Relaxed surfaces of SiNi2AlGa (P3m1)

Miller indices refer to the conventional cell with roughly a = 3.9 Å, c = 4.8 Å. A slab's termination, or an adsorbate's site, needn't be the most stable one. Unless it was free, the lattice is the bulk crystal's, which may come from another functional.

A (11-20) slab (5 Al, 5 Ga, 10 Ni and 5 Si atoms), relaxed in r2SCAN:
25
Lattice="4.8966 0 0 0 6.7632 0 0 0 21.7895" pbc="T T F"
Ga 1.739 2.306 6.85
Al 3.171 4.478 6.938
Ni 4.231 2.215 7.045
Si 0.015 6.757 6.995
Ni 0.671 4.544 7.064
Al 3.138 1.139 8.864
Si 4.88 3.374 8.923
Ga 1.771 5.638 8.895
Ni 0.69 1.11 9.001
Ni 4.195 5.647 8.998
Si 4.856 0.001 10.895
Ga 1.786 2.243 10.895
Ni 4.21 2.264 10.895
Ni 0.674 4.495 10.895
Al 3.126 4.505 10.895
Ni 0.69 1.11 12.789
Ni 4.195 5.647 12.792
Al 3.138 1.139 12.925
Si 4.88 3.374 12.866
Ga 1.771 5.638 12.895
Ni 4.231 2.215 14.745
Ni 0.671 4.544 14.725
Si 0.015 6.757 14.794
Ga 1.739 2.306 14.939
Al 3.171 4.478 14.851

A (11-20) slab with H added as an adsorbate (10 Al, 10 Ga, 1 H, 20 Ni and 10 Si atoms), relaxed in r2SCAN with the first 30 atoms held:
51
Lattice="4.8966 6.7632 0 -4.8966 6.7632 0 0 0 21.7895" pbc="T T F"
Ga -3.158 9.069 5.6
Ga 1.739 9.069 5.6
Al -1.726 4.478 5.688
Al 3.171 4.478 5.688
Si -4.881 6.757 5.745
Si 0.015 6.757 5.745
Ni -0.666 2.215 5.795
Ni 0.671 4.544 5.814
Ni -0.666 8.979 5.795
Ni 0.671 11.307 5.814
Ga -3.125 5.638 7.645
Ga 1.771 5.638 7.645
Al -1.758 7.902 7.614
Al 3.138 7.902 7.614
Si -0.016 3.374 7.673
Ni -0.702 5.647 7.748
Si -0.016 10.137 7.673
Ni -0.702 12.411 7.748
Ni 0.69 1.11 7.751
Ni 0.69 7.873 7.751
Ni -0.686 2.264 9.645
Al -1.771 4.505 9.645
Ni 0.674 4.495 9.645
Al 3.126 4.505 9.645
Si -0.041 6.764 9.645
Si 4.856 6.764 9.645
Ga -3.11 9.006 9.645
Ni -0.686 9.027 9.645
Ga 1.786 9.006 9.645
Ni 0.674 11.258 9.645
Ni 0.699 7.87 11.545
Ni 0.689 1.124 11.553
Si -0.018 3.378 11.59
Ni -0.704 5.636 11.555
Ga -3.147 5.658 11.605
Al -1.733 7.882 11.628
Si -0.024 10.139 11.607
Ni -0.708 12.418 11.56
Ga 1.765 5.626 11.658
Al 3.143 7.907 11.682
Ni -0.631 2.24 13.536
Al -1.765 4.502 13.536
Ni 0.642 4.517 13.521
Si 0.015 6.767 13.54
Ni -0.673 8.977 13.482
Ni 0.679 11.304 13.464
Al 3.171 4.476 13.615
Si -4.871 6.755 13.562
Ga -3.107 9.018 13.588
Ga 1.727 9.062 13.677
H -0.336 3.583 14.529

A (11-20) slab with H added as an adsorbate (10 Al, 10 Ga, 1 H, 20 Ni and 10 Si atoms), relaxed in r2SCAN with the first 30 atoms held:
51
Lattice="4.8966 6.7632 0 -4.8966 6.7632 0 0 0 21.7895" pbc="T T F"
Ga -3.158 9.069 5.6
Ga 1.739 9.069 5.6
Al -1.726 4.478 5.688
Al 3.171 4.478 5.688
Si -4.881 6.757 5.745
Si 0.015 6.757 5.745
Ni -0.666 2.215 5.795
Ni 0.671 4.544 5.814
Ni -0.666 8.979 5.795
Ni 0.671 11.307 5.814
Ga -3.125 5.638 7.645
Ga 1.771 5.638 7.645
Al -1.758 7.902 7.614
Al 3.138 7.902 7.614
Si -0.016 3.374 7.673
Ni -0.702 5.647 7.748
Si -0.016 10.137 7.673
Ni -0.702 12.411 7.748
Ni 0.69 1.11 7.751
Ni 0.69 7.873 7.751
Ni -0.686 2.264 9.645
Al -1.771 4.505 9.645
Ni 0.674 4.495 9.645
Al 3.126 4.505 9.645
Si -0.041 6.764 9.645
Si 4.856 6.764 9.645
Ga -3.11 9.006 9.645
Ni -0.686 9.027 9.645
Ga 1.786 9.006 9.645
Ni 0.674 11.258 9.645
Ni 0.69 1.104 11.536
Si -0.012 3.374 11.638
Ni -0.683 5.635 11.567
Ga 1.766 5.643 11.58
Al -1.756 7.9 11.625
Ni 0.691 7.875 11.554
Si -0.003 10.14 11.605
Ni -0.716 12.412 11.558
Ga -3.126 5.635 11.651
Al 3.139 7.911 11.685
Ni -0.67 2.225 13.507
Ni 0.705 4.645 13.533
Si -4.874 6.758 13.545
Si -0.117 6.799 13.531
Ni -0.702 8.999 13.485
Ni 0.662 11.304 13.477
Al -1.728 4.472 13.62
Al 3.168 4.471 13.595
Ga -3.169 9.015 13.639
Ga 1.72 9.076 13.695
H 1.741 5.097 14.596

A (11-20) slab with H added as an adsorbate (10 Al, 10 Ga, 1 H, 20 Ni and 10 Si atoms), relaxed in r2SCAN with the first 30 atoms held:
51
Lattice="4.8966 6.7632 0 -4.8966 6.7632 0 0 0 21.7895" pbc="T T F"
Ga -3.158 9.069 5.6
Ga 1.739 9.069 5.6
Al -1.726 4.478 5.688
Al 3.171 4.478 5.688
Si -4.881 6.757 5.745
Si 0.015 6.757 5.745
Ni -0.666 2.215 5.795
Ni 0.671 4.544 5.814
Ni -0.666 8.979 5.795
Ni 0.671 11.307 5.814
Ga -3.125 5.638 7.645
Ga 1.771 5.638 7.645
Al -1.758 7.902 7.614
Al 3.138 7.902 7.614
Si -0.016 3.374 7.673
Ni -0.702 5.647 7.748
Si -0.016 10.137 7.673
Ni -0.702 12.411 7.748
Ni 0.69 1.11 7.751
Ni 0.69 7.873 7.751
Ni -0.686 2.264 9.645
Al -1.771 4.505 9.645
Ni 0.674 4.495 9.645
Al 3.126 4.505 9.645
Si -0.041 6.764 9.645
Si 4.856 6.764 9.645
Ga -3.11 9.006 9.645
Ni -0.686 9.027 9.645
Ga 1.786 9.006 9.645
Ni 0.674 11.258 9.645
Ni 0.686 1.114 11.543
Ni -0.707 12.419 11.55
Si -0.018 3.379 11.629
Ga -3.131 5.649 11.631
Ga 1.769 5.633 11.583
Ni -0.697 5.657 11.57
Al -1.769 7.927 11.646
Ni 0.692 7.861 11.556
Si -0.004 10.135 11.61
Al 3.135 7.91 11.681
Ni -0.681 2.224 13.501
Al 3.18 4.445 13.544
Ni 0.708 4.612 13.501
Si -4.87 6.767 13.544
Si -0.076 6.787 13.547
Ni -0.68 8.979 13.492
Ni 0.669 11.317 13.471
Al -1.74 4.473 13.568
Ga -3.173 9.072 13.679
Ga 1.723 9.081 13.705
H 1.045 5.85 14.459

A (11-20) slab with CO added as an adsorbate (10 Al, 1 C, 10 Ga, 20 Ni, 1 O and 10 Si atoms), relaxed in r2SCAN with the first 30 atoms held:
52
Lattice="4.8966 6.7632 0 -4.8966 6.7632 0 0 0 21.7895" pbc="T T F"
Ga -3.158 9.069 5.6
Ga 1.739 9.069 5.6
Al -1.726 4.478 5.688
Al 3.171 4.478 5.688
Si -4.881 6.757 5.745
Si 0.015 6.757 5.745
Ni -0.666 2.215 5.795
Ni 0.671 4.544 5.814
Ni -0.666 8.979 5.795
Ni 0.671 11.307 5.814
Ga -3.125 5.638 7.645
Ga 1.771 5.638 7.645
Al -1.758 7.902 7.614
Al 3.138 7.902 7.614
Si -0.016 3.374 7.673
Ni -0.702 5.647 7.748
Si -0.016 10.137 7.673
Ni -0.702 12.411 7.748
Ni 0.69 1.11 7.751
Ni 0.69 7.873 7.751
Ni -0.686 2.264 9.645
Al -1.771 4.505 9.645
Ni 0.674 4.495 9.645
Al 3.126 4.505 9.645
Si -0.041 6.764 9.645
Si 4.856 6.764 9.645
Ga -3.11 9.006 9.645
Ni -0.686 9.027 9.645
Ga 1.786 9.006 9.645
Ni 0.674 11.258 9.645
Ni 0.695 1.106 11.532
Ni 0.689 7.879 11.527
Si -0.028 3.368 11.627
Ga -3.141 5.649 11.626
Ni -0.674 5.622 11.603
Al -1.749 7.898 11.615
Si -0.012 10.14 11.603
Ni -0.719 12.416 11.557
Ga 1.757 5.613 11.659
Al 3.13 7.899 11.668
Ni -0.672 2.208 13.48
Al -1.779 4.439 13.526
Si -0.046 6.84 13.498
Ni -0.702 8.999 13.48
Ni 0.67 11.299 13.476
Al 3.179 4.451 13.556
Si -4.871 6.753 13.552
Ga -3.151 8.97 13.617
Ni 0.643 4.617 13.712
Ga 1.714 9.045 13.72
C 0.773 4.663 15.46
O 0.859 4.699 16.601

A (11-20) slab with CO added as an adsorbate (10 Al, 1 C, 10 Ga, 20 Ni, 1 O and 10 Si atoms), relaxed in r2SCAN with the first 30 atoms held:
52
Lattice="4.8966 6.7632 0 -4.8966 6.7632 0 0 0 21.7895" pbc="T T F"
Ga -3.158 9.069 5.6
Ga 1.739 9.069 5.6
Al -1.726 4.478 5.688
Al 3.171 4.478 5.688
Si -4.881 6.757 5.745
Si 0.015 6.757 5.745
Ni -0.666 2.215 5.795
Ni 0.671 4.544 5.814
Ni -0.666 8.979 5.795
Ni 0.671 11.307 5.814
Ga -3.125 5.638 7.645
Ga 1.771 5.638 7.645
Al -1.758 7.902 7.614
Al 3.138 7.902 7.614
Si -0.016 3.374 7.673
Ni -0.702 5.647 7.748
Si -0.016 10.137 7.673
Ni -0.702 12.411 7.748
Ni 0.69 1.11 7.751
Ni 0.69 7.873 7.751
Ni -0.686 2.264 9.645
Al -1.771 4.505 9.645
Ni 0.674 4.495 9.645
Al 3.126 4.505 9.645
Si -0.041 6.764 9.645
Si 4.856 6.764 9.645
Ga -3.11 9.006 9.645
Ni -0.686 9.027 9.645
Ga 1.786 9.006 9.645
Ni 0.674 11.258 9.645
Ni 0.699 1.114 11.521
Si -0.083 3.363 11.557
Ga 1.769 5.598 11.602
Ga -3.119 5.653 11.592
Ni -0.674 5.681 11.579
Al -1.746 7.934 11.641
Ni 0.696 7.877 11.577
Si 0.001 10.141 11.611
Ni -0.717 12.409 11.582
Al 3.13 7.877 11.691
Ni 0.699 11.352 13.449
Ni -0.665 2.242 13.463
Ni 0.651 4.415 13.461
Si -4.773 6.809 13.529
Ni -0.668 9.039 13.501
Al -1.735 4.587 13.599
Si -0.065 6.822 13.645
Ga -3.118 9.068 13.64
Ga 1.755 9.159 13.667
Al 3.242 4.531 13.804
C 1.401 5.838 14.307
O 2.499 5.883 14.939

A (01-12) slab (5 Al, 5 Ga, 10 Ni and 5 Si atoms), relaxed in r2SCAN with the first 12 atoms held:
25
Lattice="3.9047 0 0 0 8.3497 0 0 0 22.1134" pbc="T T F"
Ga 0 2.922 5.56
Si 0 0.023 5.793
Al 0 5.56 5.835
Ni 1.952 7.135 5.834
Ni 1.952 1.304 5.995
Ni 0 1.458 7.734
Si 1.952 2.796 7.71
Ga 1.952 5.586 7.655
Al 1.952 8.28 7.933
Ni 0 4.074 7.988
Ni 1.952 4.155 9.718
Ga 0 8.339 9.706
Al 0 2.614 9.892
Si 0 5.441 9.866
Ni 1.952 6.77 9.893
Ni 0 6.893 11.642
Ga 1.952 2.679 11.664
Ni 0 1.152 11.87
Al 1.952 5.367 11.967
Si 1.952 8.11 11.975
Ni 1.952 1.284 13.629
Ni 1.952 3.806 13.803
Si 0 2.526 13.87
Ga 0 5.398 13.868
Al 0 8.051 13.958

A (01-12) slab with H added as an adsorbate (10 Al, 10 Ga, 1 H, 20 Ni and 10 Si atoms), relaxed in r2SCAN with the first 24 atoms held:
51
Lattice="7.8095 0 0 0 8.3497 0 0 0 22.1134" pbc="T T F"
Ga 0 2.922 5.56
Ga 3.905 2.922 5.56
Si 0 0.023 5.793
Si 3.905 0.023 5.793
Al 0 5.56 5.835
Al 3.905 5.56 5.835
Ni 1.952 7.135 5.834
Ni 5.857 7.135 5.834
Ni 1.952 1.304 5.995
Ni 5.857 1.304 5.995
Ni 0 1.458 7.734
Ni 3.905 1.458 7.734
Si 1.952 2.796 7.71
Si 5.857 2.796 7.71
Ga 1.952 5.586 7.655
Ga 5.857 5.586 7.655
Al 1.952 8.28 7.933
Al 5.857 8.28 7.933
Ni 0 4.074 7.988
Ni 3.905 4.074 7.988
Ni 1.952 4.155 9.718
Ni 5.857 4.155 9.718
Ga 0 8.339 9.706
Ga 3.905 8.339 9.706
Si 3.905 5.452 9.835
Al 0 2.617 9.883
Al 3.905 2.616 9.888
Si 0 5.445 9.85
Ni 1.946 6.774 9.904
Ni 5.864 6.774 9.904
Ga 1.952 2.661 11.647
Ga 5.857 2.661 11.647
Ni 3.905 6.892 11.631
Ni 0 6.87 11.673
Ni 3.905 1.146 11.867
Ni 0 1.161 11.852
Al 1.999 5.36 11.955
Al 5.811 5.36 11.955
Si 1.952 8.094 11.974
Si 5.858 8.094 11.974
Ni 1.951 1.276 13.622
Ni 5.858 1.276 13.622
Ga 0 5.275 13.682
Ni 1.956 3.785 13.787
Ni 5.854 3.785 13.787
Si 0 2.482 13.93
Si 3.905 2.512 13.851
Ga 3.905 5.371 13.88
Al 0 8.122 13.915
Al 3.905 8.049 13.951
H 0 6.66 14.846

A (01-12) slab with H added as an adsorbate (10 Al, 10 Ga, 1 H, 20 Ni and 10 Si atoms), relaxed in r2SCAN with the first 24 atoms held:
51
Lattice="7.8095 0 0 0 8.3497 0 0 0 22.1134" pbc="T T F"
Ga 0 2.922 5.56
Ga 3.905 2.922 5.56
Si 0 0.023 5.793
Si 3.905 0.023 5.793
Al 0 5.56 5.835
Al 3.905 5.56 5.835
Ni 1.952 7.135 5.834
Ni 5.857 7.135 5.834
Ni 1.952 1.304 5.995
Ni 5.857 1.304 5.995
Ni 0 1.458 7.734
Ni 3.905 1.458 7.734
Si 1.952 2.796 7.71
Si 5.857 2.796 7.71
Ga 1.952 5.586 7.655
Ga 5.857 5.586 7.655
Al 1.952 8.28 7.933
Al 5.857 8.28 7.933
Ni 0 4.074 7.988
Ni 3.905 4.074 7.988
Ni 1.952 4.155 9.718
Ni 5.857 4.155 9.718
Ga 0 8.339 9.706
Ga 3.905 8.339 9.706
Al 0.005 2.619 9.894
Al 3.903 2.619 9.894
Si 3.904 5.443 9.871
Si 7.807 5.444 9.863
Ni 1.952 6.769 9.89
Ni 5.849 6.778 9.892
Ni 0 6.898 11.642
Ga 1.955 2.684 11.671
Ga 5.867 2.685 11.657
Ni 3.897 6.898 11.659
Ni 0.018 1.152 11.893
Ni 3.896 1.152 11.879
Si 1.951 8.144 11.864
Si 5.858 8.134 11.903
Al 1.945 5.378 11.969
Al 5.866 5.372 11.959
Ni 5.846 1.274 13.616
Ni 1.95 1.217 13.673
Si 3.918 2.583 13.806
Ni 1.951 3.799 13.796
Ni 5.876 3.813 13.788
Ga 3.922 5.391 13.838
Si 7.807 2.531 13.873
Ga 0.005 5.408 13.861
Al 7.728 8.032 13.946
Al 3.963 8.039 13.955
H 2.322 0.156 14.752

A (01-12) slab with H added as an adsorbate (10 Al, 10 Ga, 1 H, 20 Ni and 10 Si atoms), relaxed in r2SCAN with the first 26 atoms held:
51
Lattice="7.8095 0 0 0 8.3497 0 0 0 22.1134" pbc="T T F"
Si 0 2.531 5.741
Si 3.905 2.531 5.741
Al 0 8.054 5.654
Al 3.905 8.054 5.654
Ni 1.952 3.809 5.809
Ni 5.857 3.809 5.809
Ga 0 5.402 5.758
Ga 3.905 5.402 5.758
Ni 1.952 1.286 5.982
Ni 5.857 1.286 5.982
Si 1.952 8.117 7.64
Si 5.857 8.117 7.64
Ni 0 1.157 7.742
Ni 3.905 1.157 7.742
Al 1.952 5.367 7.653
Al 5.857 5.367 7.653
Ga 1.952 2.682 7.947
Ga 5.857 2.682 7.947
Ni 0 6.893 7.971
Ni 3.905 6.893 7.971
Al 0 2.631 9.713
Al 3.905 2.631 9.713
Ni 1.952 6.801 9.706
Ni 5.857 6.801 9.706
Si 0 5.464 9.782
Si 3.905 5.464 9.782
Ni 1.953 4.173 9.882
Ni 5.851 4.182 9.902
Ga 0.009 8.345 9.919
Ga 3.902 8.344 9.919
Ni 0.005 4.076 11.628
Ni 3.896 4.083 11.645
Al 1.956 8.254 11.707
Al 5.866 8.29 11.669
Ni 0.014 1.467 11.885
Ni 3.907 1.469 11.877
Si 1.956 2.793 11.896
Si 5.863 2.793 11.895
Ga 1.95 5.604 11.921
Ga 5.854 5.592 11.956
Ni 1.968 1.281 13.613
Ni 5.878 1.298 13.613
Si 0.016 0.012 13.817
Si 3.919 0.046 13.808
Al 3.894 5.564 13.825
Al 7.804 5.564 13.766
Ni 5.851 7.133 13.761
Ni 1.956 7.06 13.859
Ga 3.975 2.909 14.056
Ga 7.795 2.915 14.069
H 2.431 5.954 14.861

A (01-12) slab with CO added as an adsorbate (10 Al, 1 C, 10 Ga, 20 Ni, 1 O and 10 Si atoms), relaxed in r2SCAN with the first 26 atoms held:
52
Lattice="7.8095 0 0 0 8.3497 0 0 0 22.1134" pbc="T T F"
Si 0 2.531 5.741
Si 3.905 2.531 5.741
Al 0 8.054 5.654
Al 3.905 8.054 5.654
Ni 1.952 3.809 5.809
Ni 5.857 3.809 5.809
Ga 0 5.402 5.758
Ga 3.905 5.402 5.758
Ni 1.952 1.286 5.982
Ni 5.857 1.286 5.982
Si 1.952 8.117 7.64
Si 5.857 8.117 7.64
Ni 0 1.157 7.742
Ni 3.905 1.157 7.742
Al 1.952 5.367 7.653
Al 5.857 5.367 7.653
Ga 1.952 2.682 7.947
Ga 5.857 2.682 7.947
Ni 0 6.893 7.971
Ni 3.905 6.893 7.971
Al 0 2.631 9.713
Al 3.905 2.631 9.713
Ni 1.952 6.801 9.706
Ni 5.857 6.801 9.706
Si 0 5.464 9.782
Si 3.905 5.464 9.782
Ni 1.952 4.179 9.889
Ni 5.857 4.176 9.89
Ga 0.015 8.343 9.921
Ga 3.89 8.342 9.921
Ni 0.004 4.074 11.623
Ni 3.9 4.074 11.623
Al 1.952 8.237 11.735
Al 5.857 8.309 11.657
Ni 0.007 1.469 11.882
Ni 3.897 1.469 11.882
Si 1.952 2.799 11.906
Si 5.857 2.805 11.909
Ga 5.857 5.612 11.903
Ga 1.952 5.588 11.972
Ni 1.953 1.29 13.619
Ni 5.857 1.309 13.623
Ni 5.857 7.136 13.745
Si 3.919 0.04 13.786
Si 7.794 0.041 13.786
Al 3.972 5.53 13.752
Al 7.741 5.529 13.751
Ni 1.952 7.036 13.984
Ga 3.933 2.915 14.092
Ga 7.78 2.915 14.093
C 1.947 6.523 15.672
O 1.945 6.243 16.782

A (01-12) slab with CO added as an adsorbate (10 Al, 1 C, 10 Ga, 20 Ni, 1 O and 10 Si atoms), relaxed in r2SCAN with the first 24 atoms held:
52
Lattice="7.8095 0 0 0 8.3497 0 0 0 22.1134" pbc="T T F"
Ga 0 2.922 5.56
Ga 3.905 2.922 5.56
Si 0 0.023 5.793
Si 3.905 0.023 5.793
Al 0 5.56 5.835
Al 3.905 5.56 5.835
Ni 1.952 7.135 5.834
Ni 5.857 7.135 5.834
Ni 1.952 1.304 5.995
Ni 5.857 1.304 5.995
Ni 0 1.458 7.734
Ni 3.905 1.458 7.734
Si 1.952 2.796 7.71
Si 5.857 2.796 7.71
Ga 1.952 5.586 7.655
Ga 5.857 5.586 7.655
Al 1.952 8.28 7.933
Al 5.857 8.28 7.933
Ni 0 4.074 7.988
Ni 3.905 4.074 7.988
Ni 1.952 4.155 9.718
Ni 5.857 4.155 9.718
Ga 0 8.339 9.706
Ga 3.905 8.339 9.706
Al 0.02 2.62 9.901
Al 3.885 2.62 9.901
Si 0.003 5.445 9.855
Si 3.902 5.444 9.855
Ni 1.953 6.773 9.897
Ni 5.857 6.775 9.898
Ga 5.858 2.656 11.642
Ni 0.003 6.895 11.636
Ni 3.903 6.895 11.636
Ga 1.953 2.746 11.732
Ni 0.004 1.147 11.869
Ni 3.901 1.147 11.869
Al 5.858 5.345 11.912
Al 1.953 5.381 11.988
Si 1.953 8.125 11.955
Si 5.858 8.116 11.961
Ni 1.953 1.29 13.622
Ni 5.858 1.277 13.631
Si 3.924 2.522 13.83
Si 7.792 2.522 13.831
Ni 5.858 3.814 13.773
Ga 4.001 5.453 13.849
Ga 7.714 5.454 13.849
Ni 1.953 3.872 13.984
Al 3.909 8.066 13.978
Al 7.806 8.066 13.978
C 1.954 4.338 15.698
O 1.955 4.59 16.813

A (01-11) slab (4 Al, 4 Ga, 8 Ni and 4 Si atoms), relaxed in r2SCAN with the first 10 atoms held:
20
Lattice="3.9047 0 0 -1.9524 5.9508 0 0 0 24.0464" pbc="T T F"
Al 1.952 3.412 5.89
Ni 0 4.796 6.193
Si 0 0.016 6.57
Ni 1.952 1.22 7.127
Ga 0 2.698 7.401
Al 0 5.159 8.523
Ni 0 0.706 8.858
Si 1.952 1.902 9.402
Ni 0 3.138 9.919
Ga 1.952 4.654 10.241
Al 0 1.129 11.303
Ni 1.952 2.629 11.639
Si 0 3.789 12.23
Ni 1.952 5.031 12.677
Ga 1.952 0.606 12.992
Al 1.952 3.076 14.149
Ni 0 4.54 14.434
Si 1.952 5.717 14.99
Ni 1.952 0.962 15.357
Ga 0 2.335 15.651

A (01-11) slab (4 Al, 4 Ga, 8 Ni and 4 Si atoms), relaxed in r2SCAN with the first 10 atoms held:
20
Lattice="3.9047 0 0 -1.9524 5.9508 0 0 0 24.0464" pbc="T T F"
Ga 0 2.348 5.894
Ni 1.952 0.97 6.169
Si 1.952 5.718 6.542
Ni 0 4.546 7.119
Al 1.952 3.087 7.399
Ga 1.952 0.625 8.523
Ni 1.952 5.059 8.845
Si 0 3.824 9.362
Ni 1.952 2.627 9.905
Al 0 1.13 10.241
Ga 1.952 4.657 11.308
Ni 0 3.138 11.621
Si 1.952 1.926 12.172
Ni 0 0.738 12.673
Al 0 5.173 13.009
Ga 0 2.711 14.15
Ni 1.952 1.231 14.424
Si 0 0.024 14.967
Ni 0 4.807 15.342
Al 1.952 3.427 15.661

A (01-11) slab with H added as an adsorbate (8 Al, 8 Ga, 1 H, 16 Ni and 8 Si atoms), relaxed in r2SCAN with the first 20 atoms held:
41
Lattice="1.9524 5.9508 0 -7.8095 0 0 0 0 24.0464" pbc="T T F"
Ga -3.905 2.348 5.894
Ga 0 2.348 5.894
Ni -5.857 0.97 6.169
Ni -1.952 0.97 6.169
Si -5.857 5.718 6.542
Si -1.952 5.718 6.542
Ni -3.905 4.546 7.119
Ni 0 4.546 7.119
Al -5.857 3.087 7.399
Al -1.952 3.087 7.399
Ga -5.857 0.625 8.523
Ga -1.952 0.625 8.523
Ni -5.857 5.059 8.845
Ni -1.952 5.059 8.845
Si -3.905 3.824 9.362
Si 0 3.824 9.362
Ni -5.857 2.627 9.905
Ni -1.952 2.627 9.905
Al -3.905 1.13 10.241
Al 0 1.13 10.241
Ga -5.869 4.652 11.313
Ga -1.941 4.656 11.313
Ni -3.904 3.129 11.617
Ni -0.001 3.129 11.618
Si -5.858 1.908 12.163
Si -1.947 1.921 12.18
Ni -3.897 0.736 12.688
Ni -0.001 0.718 12.664
Al -3.895 5.179 12.989
Al 0 5.153 13.076
Ga -3.921 2.711 14.148
Ga 0.01 2.699 14.113
Ni -5.853 1.243 14.428
Ni -1.949 1.229 14.44
Si -3.902 0.008 14.981
Si 0.006 0.029 14.953
Ni -3.917 4.804 15.304
Ni -0.017 4.755 15.47
Al -1.972 3.42 15.626
Al -5.872 3.447 15.702
H 0.583 3.99 16.762

A (01-11) slab with H added as an adsorbate (8 Al, 8 Ga, 1 H, 16 Ni and 8 Si atoms), relaxed in r2SCAN with the first 20 atoms held:
41
Lattice="1.9524 5.9508 0 -7.8095 0 0 0 0 24.0464" pbc="T T F"
Ga -3.905 2.348 5.894
Ga 0 2.348 5.894
Ni -5.857 0.97 6.169
Ni -1.952 0.97 6.169
Si -5.857 5.718 6.542
Si -1.952 5.718 6.542
Ni -3.905 4.546 7.119
Ni 0 4.546 7.119
Al -5.857 3.087 7.399
Al -1.952 3.087 7.399
Ga -5.857 0.625 8.523
Ga -1.952 0.625 8.523
Ni -5.857 5.059 8.845
Ni -1.952 5.059 8.845
Si -3.905 3.824 9.362
Si 0 3.824 9.362
Ni -5.857 2.627 9.905
Ni -1.952 2.627 9.905
Al -3.905 1.13 10.241
Al 0 1.13 10.241
Ga -5.861 4.653 11.304
Ga -1.948 4.654 11.299
Ni -3.907 3.136 11.627
Ni 0.003 3.129 11.633
Si -5.861 1.918 12.162
Si -1.95 1.943 12.191
Ni -3.9 0.743 12.666
Ni -0.006 0.723 12.681
Al -3.896 5.169 12.982
Al -0.009 5.177 12.993
Ga -3.985 2.712 14.184
Ga 0.081 2.707 14.194
Ni -5.86 1.197 14.38
Ni -1.949 1.242 14.406
Si -3.905 0.049 14.974
Si -5.858 5.937 14.973
Ni -3.889 4.824 15.295
Ni -0.017 4.835 15.3
Al -1.953 3.434 15.564
Al -5.853 3.367 15.925
H -5.863 2.988 17.469

A (01-11) slab with CO added as an adsorbate (8 Al, 1 C, 8 Ga, 16 Ni, 1 O and 8 Si atoms), relaxed in r2SCAN with the first 20 atoms held:
42
Lattice="1.9524 5.9508 0 -7.8095 0 0 0 0 24.0464" pbc="T T F"
Ga -3.905 2.348 5.894
Ga 0 2.348 5.894
Ni -5.857 0.97 6.169
Ni -1.952 0.97 6.169
Si -5.857 5.718 6.542
Si -1.952 5.718 6.542
Ni -3.905 4.546 7.119
Ni 0 4.546 7.119
Al -5.857 3.087 7.399
Al -1.952 3.087 7.399
Ga -5.857 0.625 8.523
Ga -1.952 0.625 8.523
Ni -5.857 5.059 8.845
Ni -1.952 5.059 8.845
Si -3.905 3.824 9.362
Si 0 3.824 9.362
Ni -5.857 2.627 9.905
Ni -1.952 2.627 9.905
Al -3.905 1.13 10.241
Al 0 1.13 10.241
Ga -5.838 4.651 11.311
Ga -1.973 4.653 11.315
Ni 0.003 3.127 11.595
Ni -3.909 3.131 11.655
Si -5.856 1.909 12.168
Si -1.955 1.916 12.164
Ni -3.916 0.724 12.677
Ni 0.01 0.717 12.671
Al 0.001 5.181 12.976
Al -3.906 5.137 13.107
Ga 0.011 2.713 14.075
Ga -3.916 2.691 14.199
Ni -5.859 1.211 14.448
Ni -1.949 1.25 14.413
Si -3.886 0.01 14.945
Si -0.017 0.014 14.952
Ni 0.002 4.803 15.295
Al -1.878 3.415 15.636
Ni -3.904 4.767 15.606
Al -5.932 3.407 15.662
C -3.899 4.813 17.368
O -3.895 4.883 18.513

A (01-11) slab with CO added as an adsorbate (8 Al, 1 C, 8 Ga, 16 Ni, 1 O and 8 Si atoms), relaxed in r2SCAN with the first 20 atoms held:
42
Lattice="1.9524 5.9508 0 -7.8095 0 0 0 0 24.0464" pbc="T T F"
Al -5.857 3.412 5.89
Al -1.952 3.412 5.89
Ni -3.905 4.796 6.193
Ni 0 4.796 6.193
Si -3.905 0.016 6.57
Si 0 0.016 6.57
Ni -5.857 1.22 7.127
Ni -1.952 1.22 7.127
Ga -3.905 2.698 7.401
Ga 0 2.698 7.401
Al -3.905 5.159 8.523
Al 0 5.159 8.523
Ni -3.905 0.706 8.858
Ni 0 0.706 8.858
Si -5.857 1.902 9.402
Si -1.952 1.902 9.402
Ni -3.905 3.138 9.919
Ni 0 3.138 9.919
Ga -5.857 4.654 10.241
Ga -1.952 4.654 10.241
Al -3.884 1.129 11.309
Al -0.019 1.132 11.306
Ni -5.859 2.641 11.615
Ni -1.951 2.63 11.664
Si -3.903 3.801 12.219
Si -0.003 3.802 12.221
Ni -5.866 5.047 12.675
Ni -1.944 5.039 12.678
Ga -5.857 0.6 12.958
Ga -1.951 0.654 13.108
Al -5.862 3.075 14.087
Al -1.947 3.098 14.189
Ni -3.908 4.521 14.425
Ni 0.002 4.553 14.438
Si -5.838 5.727 14.97
Si -1.973 5.734 14.962
Ni -5.861 0.965 15.31
Ni -1.952 0.973 15.601
Ga -3.971 2.352 15.632
Ga 0.065 2.362 15.641
C -1.955 0.847 17.37
O -1.957 0.743 18.51
